Relaxed structures: I4/mcm Ba3SiO5(110) on P3221 SiO2(10-10)

1 cell of Ba3SiO5(110) on 2 of SiO2(10-10), with [1-1-1] along [1-21-3]; the film is strained by −4.2% and −5.0% in the plane and +4.1% along its normal. The learned potential PET-MAD placed the film on the substrate, for up to three pairs of terminations. DFT then relaxed up to 6 Å on each side of the interface, with the rest of the substrate held and the rest of the film rigid, and the same atoms of each slab alone.

The interface (24 Ba, 100 O and 38 Si atoms), relaxed in r2SCAN+rVV10:
162
Lattice="4.874 5.3827 0 -4.874 5.3827 0 0 0 56" pbc="T T F"
O -0.401 4.505 6.605
O -0.401 9.888 6.605
Si -0.031 3.753 7.856
Si -0.031 9.136 7.856
O -0.739 2.419 8.398
O -0.739 7.802 8.398
O -3.799 4.196 8.952
O 1.075 4.196 8.952
O -2.746 6.56 9.542
O 2.128 6.56 9.542
Si -1.279 1.794 9.788
Si -1.279 7.177 9.788
Si -3.714 5.38 10.063
Si 1.16 5.38 10.063
O -0.319 0.599 10.294
O -0.319 5.982 10.294
O -1.312 2.972 10.89
O -1.312 8.355 10.89
O -3.178 4.76 11.447
O 1.696 4.76 11.447
Si -2.255 3.579 12.05
Si 2.619 3.579 12.05
O 1.676 2.396 12.614
O 1.676 7.778 12.614
O -1.33 4.193 13.215
O 3.544 4.193 13.215
O -0.345 1.19 13.783
O -0.345 6.573 13.783
Si 1.132 1.794 14.009
Si 1.132 7.177 14.009
Si -1.305 5.383 14.309
Si 3.569 5.383 14.309
O -2.782 5.987 14.535
O 2.092 5.987 14.535
O 1.107 2.984 15.104
O 1.107 8.367 15.104
O -0.762 4.779 15.701
O 4.112 4.779 15.701
Si 0.173 3.588 16.27
Si 0.173 8.971 16.27
O -0.762 2.398 16.838
O -0.762 7.781 16.838
O -3.767 4.193 17.436
O 1.107 4.193 17.436
O -2.782 6.573 18.004
O 2.092 6.573 18.004
Si -1.305 1.794 18.23
Si -1.305 7.177 18.23
Si -3.742 5.383 18.53
Si 1.132 5.383 18.53
O -0.345 0.604 18.756
O -0.345 5.987 18.756
O -1.33 2.984 19.325
O -1.33 8.367 19.325
O -3.199 4.779 19.922
O 1.675 4.779 19.922
Si -2.264 3.588 20.491
Si 2.61 3.588 20.491
O 1.675 2.398 21.059
O 1.675 7.781 21.059
O -1.33 4.193 21.657
O 3.544 4.193 21.657
O -0.345 1.19 22.225
O -0.345 6.573 22.225
Si 1.132 1.794 22.451
Si 1.132 7.177 22.451
Si -1.296 5.386 22.744
Si 3.572 5.387 22.746
O -2.78 5.976 22.964
O 2.095 5.988 22.971
O 1.094 2.948 23.573
O 1.05 8.317 23.609
O -0.675 4.811 24.107
O 4.129 4.8 24.138
Si 0.145 3.562 24.72
Si 0.03 8.893 24.723
O -0.957 2.488 25.212
O -1.056 7.779 25.15
O 1.155 4.042 25.927
O 0.834 9.369 26.062
O -3.109 6.481 26.187
O 1.79 6.683 26.394
Si -1.572 6.976 26.453
Si -1.558 1.907 26.607
O -0.645 5.647 26.641
Si -4.069 5.375 26.907
Si 0.946 5.362 26.862
O 4.182 5.957 26.948
O -1.487 2.964 27.796
O -1.466 7.681 27.879
O 1.135 5.14 28.446
O -3.633 5.169 28.445
Ba 1.081 2.551 28.991
Ba 0.962 7.993 28.966
Ba -1.313 5.16 29.4
O -1.285 1.567 30.364
O -1.321 8.941 30.381
O -2.637 6.865 31.426
O -2.629 3.603 31.458
O -0.029 3.62 31.504
O -0.042 6.864 31.454
Si -1.325 2.632 31.567
Ba -4.531 5.239 31.611
Ba 1.881 5.26 31.55
Si -1.342 7.842 31.555
O -1.343 1.805 32.993
O -1.352 8.643 32.996
Ba -1.329 5.251 33.471
O -3.798 5.248 34.217
O 1.127 5.242 34.218
Ba 1.098 2.56 34.264
Ba 1.102 7.93 34.268
Ba 3.536 5.243 35.008
O -1.362 3.461 35.595
O -1.314 7.028 35.594
O -0.033 1.58 36.935
Si -1.349 2.522 36.936
O 2.226 3.52 36.94
Ba 0.389 5.229 36.936
Ba -3.068 5.254 36.936
O 2.238 6.924 36.935
Si -1.33 7.964 36.938
O -0.046 8.949 36.937
O -1.365 3.46 38.278
O -1.311 7.025 38.279
Ba 3.535 5.244 38.864
Ba 1.098 2.551 39.605
O -3.776 5.24 39.606
O 1.099 5.24 39.607
Ba 1.097 7.934 39.605
Ba -1.338 5.243 40.346
O -1.314 1.645 40.931
O -1.362 8.844 40.932
Si -1.33 2.581 42.275
O -2.648 3.52 42.277
O -0.046 3.567 42.275
Ba -4.485 5.229 42.273
Ba 1.806 5.254 42.273
O -2.636 6.924 42.273
O -0.033 6.963 42.273
Si -1.348 7.905 42.274
O -1.311 1.642 43.617
O -1.365 8.843 43.615
Ba -1.339 5.246 44.216
Ba 1.097 2.553 44.975
O -3.731 5.24 45.011
O 1.054 5.244 45.011
Ba 1.098 7.935 44.977
Ba 3.536 5.244 45.686
O -1.346 3.291 46.275
O -1.334 7.196 46.275
O -0.077 1.413 47.739
Si -1.345 2.456 47.701
O 2.281 3.694 47.747
Ba 0.302 5.234 47.679
Ba -2.972 5.25 47.672
O 2.271 6.786 47.742
Si -1.33 8.03 47.702
O -0.068 9.079 47.738
O -1.346 3.497 48.914
O -1.327 6.987 48.913
Ba 3.545 5.245 49.39

The strained slab of I4/mcm Ba3SiO5(110) alone (24 Ba, 40 O and 8 Si atoms), relaxed in r2SCAN+rVV10:
72
Lattice="4.874 5.3827 0 -4.874 5.3827 0 0 0 33.6" pbc="T T F"
O -3.579 5.054 6.586
O 0.895 5.051 6.588
Ba 1.1 2.592 6.743
Ba 1.088 7.978 6.744
Ba -1.342 5.303 7.427
O -1.343 1.894 7.797
O -1.342 8.562 7.817
Ba 1.858 5.248 9.118
Ba -4.544 5.25 9.119
Si -1.344 2.655 9.244
O -2.659 3.599 9.309
O -0.029 3.599 9.311
Si -1.342 7.847 9.287
O -2.663 6.911 9.371
O -0.022 6.91 9.372
O -1.345 1.617 10.499
O -1.342 8.918 10.508
Ba -1.344 5.229 11.226
Ba 1.092 2.55 11.897
O -3.804 5.247 11.908
O 1.116 5.235 11.909
Ba 1.094 7.932 11.898
Ba 3.53 5.244 12.656
O -1.368 3.462 13.242
O -1.319 7.029 13.241
O -0.038 1.581 14.583
Si -1.354 2.523 14.584
O 2.22 3.521 14.587
Ba 0.384 5.23 14.583
Ba -3.073 5.255 14.583
O 2.232 6.925 14.583
Si -1.336 7.965 14.585
O -0.051 8.95 14.585
O -1.37 3.461 15.925
O -1.317 7.026 15.927
Ba 3.529 5.245 16.512
Ba 1.092 2.552 17.253
O -3.782 5.241 17.253
O 1.094 5.242 17.254
Ba 1.092 7.935 17.252
Ba -1.344 5.244 17.993
O -1.319 1.646 18.579
O -1.368 8.845 18.579
Si -1.336 2.582 19.922
O -2.654 3.521 19.925
O -0.051 3.568 19.922
Ba -4.49 5.23 19.921
Ba 1.801 5.255 19.921
O -2.642 6.925 19.92
O -0.038 6.964 19.92
Si -1.354 7.906 19.921
O -1.317 1.643 21.264
O -1.37 8.844 21.262
Ba -1.344 5.247 21.864
Ba 1.092 2.554 22.623
Ba 1.093 7.936 22.625
O -3.736 5.241 22.659
O 1.048 5.245 22.658
Ba 3.531 5.245 23.333
O -1.352 3.292 23.922
O -1.34 7.197 23.922
Si -1.35 2.457 25.348
Ba 0.296 5.235 25.326
Ba -2.977 5.251 25.32
Si -1.335 8.031 25.349
O -0.083 1.414 25.386
O 2.275 3.696 25.394
O 2.266 6.787 25.39
O -0.073 9.08 25.385
O -1.352 3.498 26.561
O -1.332 6.988 26.56
Ba 3.54 5.246 27.037

The interface (24 Ba, 100 O and 38 Si atoms), relaxed in r2SCAN+rVV10:
162
Lattice="4.874 5.3827 0 -4.874 5.3827 0 0 0 56" pbc="T T F"
O 0.984 3.946 6.806
O 0.984 9.328 6.806
O -2.121 6.143 7.045
O 2.752 6.143 7.045
Si -3.406 5.165 7.595
Si 1.468 5.165 7.595
Si -1.036 1.584 7.813
Si -1.036 6.967 7.813
O 0.406 1.032 7.902
O 0.406 6.415 7.902
O -1.316 2.802 8.758
O -1.316 8.185 8.758
O -2.904 4.863 9.16
O 1.97 4.863 9.16
Si -2.238 3.586 9.855
Si 2.636 3.586 9.855
O 1.626 2.47 10.43
O 1.626 7.852 10.43
O -1.302 4.16 11.041
O 3.572 4.16 11.041
O -0.342 1.18 11.565
O -0.342 6.563 11.565
Si 1.129 1.802 11.809
Si 1.129 7.185 11.809
Si -1.305 5.383 12.11
Si 3.569 5.383 12.11
O -2.782 5.987 12.336
O 2.092 5.987 12.336
O 1.107 2.984 12.904
O 1.107 8.367 12.904
O -0.762 4.779 13.502
O 4.112 4.779 13.502
Si 0.173 3.588 14.071
Si 0.173 8.971 14.071
O -0.762 2.398 14.639
O -0.762 7.781 14.639
O -3.767 4.193 15.237
O 1.107 4.193 15.237
O -2.782 6.573 15.805
O 2.092 6.573 15.805
Si -1.305 1.794 16.031
Si -1.305 7.177 16.031
Si -3.742 5.383 16.331
Si 1.132 5.383 16.331
O -0.345 0.604 16.557
O -0.345 5.987 16.557
O -1.33 2.984 17.125
O -1.33 8.367 17.125
O -3.199 4.779 17.723
O 1.675 4.779 17.723
Si -2.264 3.588 18.292
Si 2.61 3.588 18.292
O 1.675 2.398 18.86
O 1.675 7.781 18.86
O -1.33 4.193 19.458
O 3.544 4.193 19.458
O -0.345 1.19 20.026
O -0.345 6.573 20.026
Si 1.132 1.794 20.252
Si 1.132 7.177 20.252
Si -1.305 5.383 20.552
Si 3.569 5.383 20.552
O -2.782 5.987 20.778
O 2.092 5.987 20.778
O 1.107 2.984 21.346
O 1.107 8.367 21.346
O -0.76 4.777 21.94
O 4.114 4.777 21.948
Si 0.106 3.536 22.501
Si 0.193 8.981 22.51
O -0.911 2.37 23.003
O -0.669 7.745 23.072
O -3.73 4.207 23.664
O 0.945 4.04 23.775
O 2.155 6.276 24.216
O -2.679 6.587 24.189
Si -1.367 1.728 24.414
Si -1.235 7.242 24.491
Si -3.645 5.417 24.722
Si 1.104 5.231 24.854
O -0.204 0.742 24.963
O -0.309 6.018 25.078
O -1.333 8.508 25.465
O -1.557 2.841 25.578
O -3.093 4.888 26.147
O 1.523 4.57 26.28
Si -2.638 3.388 26.725
Si 2.938 3.805 26.864
O 1.045 7.792 27.038
O 3.888 4.88 27.535
Ba 0.087 1.812 27.713
O -2.328 7.986 27.852
Ba -0.506 5.958 27.987
O -1.8 3.698 28.071
Ba 0.507 9.151 29.384
O 0.732 4.879 30.044
O 0.314 1.305 30.134
O -0.626 7.065 30.479
Si 0.561 6.105 31.11
Ba 2.225 3.061 31.2
O 1.806 7.119 31.316
Ba -1.257 3.42 31.357
Si 0.329 0.526 31.564
O 4.019 4.81 31.652
O -3.147 5.084 31.682
O 0.189 5.463 32.583
O 0.246 1.621 32.761
Ba 0.413 8.481 33.32
O 2.757 3.192 33.951
Ba 2.797 5.898 33.981
O -2.036 3.274 34.084
Ba -2.114 5.907 34.173
Ba 0.361 3.234 34.826
O -4.537 5.019 35.411
O 0.385 6.835 35.412
Si 0.353 0.572 36.755
O -0.932 1.558 36.755
Ba -2.784 3.245 36.754
O 1.659 4.916 36.753
O -0.944 4.954 36.753
Si 0.371 5.897 36.754
O -3.203 6.894 36.758
Ba -1.367 8.603 36.753
O -4.54 5.017 38.097
O 0.387 6.835 38.096
Ba 0.362 3.235 38.682
O -2.075 3.232 39.424
O 2.797 3.232 39.424
Ba -2.075 5.925 39.423
Ba 2.799 5.925 39.422
Ba 0.361 8.617 40.163
O 0.385 1.452 40.749
O 0.337 5.019 40.749
Si 0.371 0.514 42.091
Ba -1.367 3.22 42.091
Ba 2.09 3.245 42.091
O -3.215 4.916 42.09
O 3.93 4.954 42.09
Si 0.353 5.955 42.093
O -0.931 6.941 42.092
O 1.671 6.894 42.095
O 0.387 1.452 43.433
O 0.334 5.017 43.434
Ba 0.362 8.621 44.034
O -2.121 3.231 44.829
O 2.843 3.236 44.829
Ba -2.075 5.927 44.793
Ba 2.798 5.926 44.795
Ba 0.36 3.235 45.503
O -4.517 5.188 46.092
O 0.369 6.665 46.093
Si 0.353 0.639 47.519
Ba -2.88 3.242 47.49
Si 0.367 5.83 47.519
Ba -1.279 8.609 47.497
O -0.91 1.688 47.555
O -0.9 4.787 47.556
O 1.626 4.778 47.56
O -3.258 7.069 47.564
O 0.369 6.872 48.731
O 0.349 10.361 48.73
Ba 0.351 3.236 49.207

The interface (24 Ba, 100 O and 38 Si atoms), relaxed in r2SCAN+rVV10:
162
Lattice="4.874 5.3827 0 -4.874 5.3827 0 0 0 56" pbc="T T F"
O -0.401 4.505 6.902
O -0.401 9.888 6.902
Si -0.031 3.753 8.154
Si -0.031 9.136 8.154
O -0.739 2.419 8.696
O -0.739 7.802 8.696
O -3.799 4.196 9.25
O 1.075 4.196 9.25
O -2.746 6.56 9.84
O 2.128 6.56 9.84
Si -1.279 1.794 10.085
Si -1.279 7.177 10.085
Si -3.714 5.38 10.361
Si 1.16 5.38 10.361
O -0.319 0.599 10.592
O -0.319 5.982 10.592
O -1.312 2.972 11.188
O -1.312 8.355 11.188
O -3.178 4.76 11.745
O 1.696 4.76 11.745
Si -2.255 3.579 12.348
Si 2.619 3.579 12.348
O 1.676 2.396 12.912
O 1.676 7.778 12.912
O -1.33 4.193 13.513
O 3.544 4.193 13.513
O -0.345 1.19 14.081
O -0.345 6.573 14.081
Si 1.132 1.794 14.307
Si 1.132 7.177 14.307
Si -1.305 5.383 14.607
Si 3.569 5.383 14.607
O -2.782 5.987 14.833
O 2.092 5.987 14.833
O 1.107 2.984 15.401
O 1.107 8.367 15.401
O -0.762 4.779 15.999
O 4.112 4.779 15.999
Si 0.173 3.588 16.568
Si 0.173 8.971 16.568
O -0.762 2.398 17.136
O -0.762 7.781 17.136
O -3.767 4.193 17.734
O 1.107 4.193 17.734
O -2.782 6.573 18.302
O 2.092 6.573 18.302
Si -1.305 1.794 18.528
Si -1.305 7.177 18.528
Si -3.742 5.383 18.828
Si 1.132 5.383 18.828
O -0.345 0.604 19.054
O -0.345 5.987 19.054
O -1.33 2.984 19.622
O -1.33 8.367 19.622
O -3.199 4.779 20.22
O 1.675 4.779 20.22
Si -2.264 3.588 20.789
Si 2.61 3.588 20.789
O 1.675 2.398 21.357
O 1.675 7.781 21.357
O -1.33 4.193 21.955
O 3.544 4.193 21.955
O -0.345 1.19 22.523
O -0.345 6.573 22.523
Si 1.132 1.794 22.749
Si 1.132 7.177 22.749
Si -1.305 5.391 23.044
Si 3.566 5.382 23.048
O -2.79 5.976 23.268
O 2.091 5.986 23.26
O 1.141 3.001 23.846
O 1.038 8.334 23.872
O 4.066 4.74 24.443
O -0.725 4.812 24.438
Si 0.135 3.562 24.98
Si -0.043 8.801 24.976
O -0.845 2.334 25.327
O -1.09 7.598 25.307
O 0.953 4.069 26.322
O 1.912 6.507 26.302
O 0.768 9.201 26.322
Si -1.533 1.786 26.693
O -2.975 6.185 26.742
Si -1.566 7.041 26.766
Si 1.021 5.492 27.157
O 4.282 5.936 27.239
Si -4.086 5.103 27.275
O -0.493 5.965 27.325
O -1.565 2.893 27.811
O -1.68 8.207 27.824
Ba 0.885 2.619 28.678
O 1.547 5.401 28.706
O -3.901 4.684 28.852
Ba -0.635 7.651 30.123
Ba -2.023 2.928 30.316
Si 1.421 5.101 30.377
Si -3.982 5.358 30.409
O -0.307 1.022 30.545
O -0.014 4.398 30.594
O -2.589 6.137 30.619
O 2.553 4.034 30.72
O 1.464 6.396 31.328
O 0.788 9.535 31.479
Ba 1.126 2.535 32.415
Ba 3.561 5.234 33.005
O -1.349 2.651 33.094
O -1.285 7.833 33.138
Ba -1.307 5.26 33.151
Ba 1.119 7.933 33.765
O 1.148 4.336 34.404
O -3.775 6.151 34.404
Ba -0.606 2.562 35.746
O -2.445 4.271 35.745
Si -3.761 5.213 35.746
Si 1.131 5.271 35.747
O -0.187 6.21 35.749
O 2.416 6.257 35.747
Ba -2.023 7.919 35.745
O -0.175 9.615 35.745
O 1.15 4.333 37.089
O -3.777 6.151 37.087
Ba 1.122 7.935 37.674
O -1.315 2.548 38.416
Ba -1.315 5.241 38.415
Ba 3.559 5.242 38.414
O -1.313 7.931 38.416
Ba 1.123 2.55 39.155
O -3.726 4.336 39.741
O 1.099 6.151 39.741
O -0.187 0.828 41.087
Ba -2.023 2.536 41.083
O -0.175 4.232 41.082
O 2.429 4.271 41.082
Si 1.113 5.213 41.083
Si -3.743 5.271 41.084
O -2.458 6.257 41.084
Ba -0.606 7.944 41.083
O -3.724 4.333 42.426
O 1.097 6.151 42.425
Ba 1.122 2.552 43.011
O -1.313 2.548 43.754
Ba -1.315 5.242 43.751
Ba 3.559 5.242 43.752
O -1.315 7.931 43.753
Ba 1.124 7.92 44.447
O 1.125 4.312 45.161
O -3.754 6.235 45.151
O -2.433 4.223 46.277
O -0.198 9.607 46.282
Si -3.752 5.162 46.369
Si 1.125 5.343 46.422
O -0.191 6.287 46.364
O 2.438 6.292 46.36
Ba -0.559 2.563 46.538
Ba -2.065 7.943 46.53
O -3.748 5.864 47.844
O 1.126 4.573 47.861
Ba 1.13 8.024 48.253
Ba -1.314 5.309 48.921
Ba 3.564 5.293 48.916
O -1.519 2.331 49.096
O -1.101 7.721 49.1

The strained slab of I4/mcm Ba3SiO5(110) alone (24 Ba, 40 O and 8 Si atoms), relaxed in r2SCAN+rVV10:
72
Lattice="4.874 5.3827 0 -4.874 5.3827 0 0 0 34.56" pbc="T T F"
Ba 1.509 3.166 6.914
O 0.252 1.107 7.378
O 1.034 6.146 7.673
O -3.185 4.19 7.84
Si -3.582 5.657 8.366
Ba -1.737 2.175 8.616
O -2.378 6.77 8.568
O -0.014 4.053 8.999
Si 1.08 5.259 9.012
Ba -0.32 8.237 8.963
O 2.531 4.489 9.095
O -4.263 5.444 9.873
O 0.948 6.205 10.342
Ba 1.207 2.498 10.835
O -1.404 2.617 11.442
Ba -1.327 5.211 11.431
O -1.217 8.023 11.584
Ba 3.504 5.281 11.665
Ba 1.125 7.906 12.394
O 1.141 4.329 12.947
O -3.782 6.144 12.948
Ba -0.613 2.555 14.289
O -2.453 4.264 14.289
Si -3.768 5.206 14.289
Si 1.124 5.264 14.291
O -0.194 6.204 14.293
O 2.409 6.25 14.29
Ba -2.03 7.912 14.289
O -0.182 9.608 14.289
O 1.143 4.326 15.633
O -3.784 6.144 15.631
Ba 1.115 7.928 16.217
O -1.322 2.541 16.959
Ba -1.322 5.234 16.959
Ba 3.551 5.235 16.958
O -1.32 7.924 16.96
Ba 1.116 2.543 17.699
O -3.734 4.329 18.284
O 1.092 6.144 18.285
O -0.194 0.821 19.63
Ba -2.03 2.529 19.626
O -0.182 4.225 19.626
O 2.421 4.264 19.626
Si 1.106 5.206 19.627
Si -3.75 5.264 19.628
O -2.465 6.25 19.628
Ba -0.613 7.937 19.627
O -3.731 4.326 20.97
O 1.09 6.144 20.968
Ba 1.115 2.545 21.555
O -1.321 2.541 22.297
Ba -1.323 5.235 22.295
Ba 3.552 5.234 22.296
O -1.322 7.924 22.296
Ba 1.117 7.912 22.99
O 1.118 4.305 23.705
O -3.761 6.228 23.695
O -2.44 4.216 24.82
O -0.205 9.601 24.825
Si -3.759 5.155 24.913
O -0.199 6.28 24.908
O 2.431 6.285 24.903
Si 1.118 5.336 24.965
Ba -0.566 2.556 25.081
Ba -2.073 7.936 25.074
O 1.119 4.566 26.405
O -3.756 5.857 26.388
Ba 1.123 8.017 26.796
Ba -1.321 5.302 27.465
Ba 3.557 5.287 27.459
O -1.526 2.324 27.64
O -1.108 7.714 27.644
